Relaxed point defects in KY2MnO5 (Immm)

Each is one defect in a periodic cell, named by the atoms that it adds and removes. Nearby atoms may have rearranged, and its site needn't be the most stable one. Unless it was free, the lattice is the bulk crystal's, which may come from another functional.

One O vacancy (K8Mn8O39Y16), relaxed in r2SCAN+U:
71
Lattice="9.1961 2.9162 -5.6467 7.357 11.6643 -11.2935 -9.1961 -2.9162 16.9402" pbc="T T T"
O 12.852 13.254 -13.012
K 11.076 11.67 -11.293
O 9.201 10.072 -9.676
Y 7.366 8.74 -8.891
Y 11.027 8.751 -8.892
Y 9.197 11.665 -8.176
O 7.348 7.155 -7.325
O 7.476 10.332 -7.331
O 10.925 10.339 -7.331
O 5.518 5.832 -5.647
Mn 7.356 5.844 -5.647
O 9.188 5.853 -5.647
K 9.196 8.691 -5.647
K 5.512 8.756 -5.647
Mn 7.446 11.659 -5.647
O 3.688 4.51 -3.968
O 7.348 7.155 -3.969
O 7.476 10.332 -3.962
O 7.372 4.498 -3.937
O 3.664 7.166 -3.937
O 3.655 10.337 -3.928
Y 5.518 5.832 -3.238
Y 3.67 2.925 -2.402
Y 7.375 2.91 -2.368
Y 7.366 8.74 -2.402
Y 3.661 8.755 -2.368
O 1.841 4.247 -1.695
O 5.522 4.247 -1.68
O 5.514 7.418 -1.68
O 5.542 10.076 -1.718
O 1.835 1.593 -1.617
Mn 1.837 2.917 0
O 3.665 2.943 0
Mn 5.509 2.937 0
K 3.667 5.843 0
Mn 5.527 8.728 0
Mn 1.751 8.754 0
O 3.718 8.772 0
O 1.835 1.593 1.617
O 1.841 4.247 1.695
O 5.522 4.247 1.68
O 1.729 7.423 1.684
O 5.514 7.418 1.68
O 5.542 10.076 1.718
Y 0.01 2.914 2.401
Y 3.67 2.925 2.402
Y 3.661 8.755 2.368
Y 0 8.748 2.529
Y 1.83 5.834 3.246
O 3.664 7.166 3.937
O 0.111 1.326 3.963
O 3.56 1.333 3.962
O -0.001 4.502 3.952
O 3.688 4.51 3.968
O 0.005 7.156 4.029
O -1.878 -0.024 5.647
K -1.826 2.905 5.647
K 1.84 2.974 5.647
O -1.825 5.806 5.647
Mn 0.003 5.832 5.647
O 1.848 5.811 5.647
O 0.111 1.326 7.331
O -0.001 4.502 7.342
Y -1.821 -0.006 8.015
Y -3.678 2.916 8.884
Y 0.01 2.914 8.892
O -1.824 1.582 9.584
K -3.672 -0.007 11.293
K -0.04 -0.005 11.293
Mn -5.516 2.905 11.293
O -5.636 -1.583 12.978
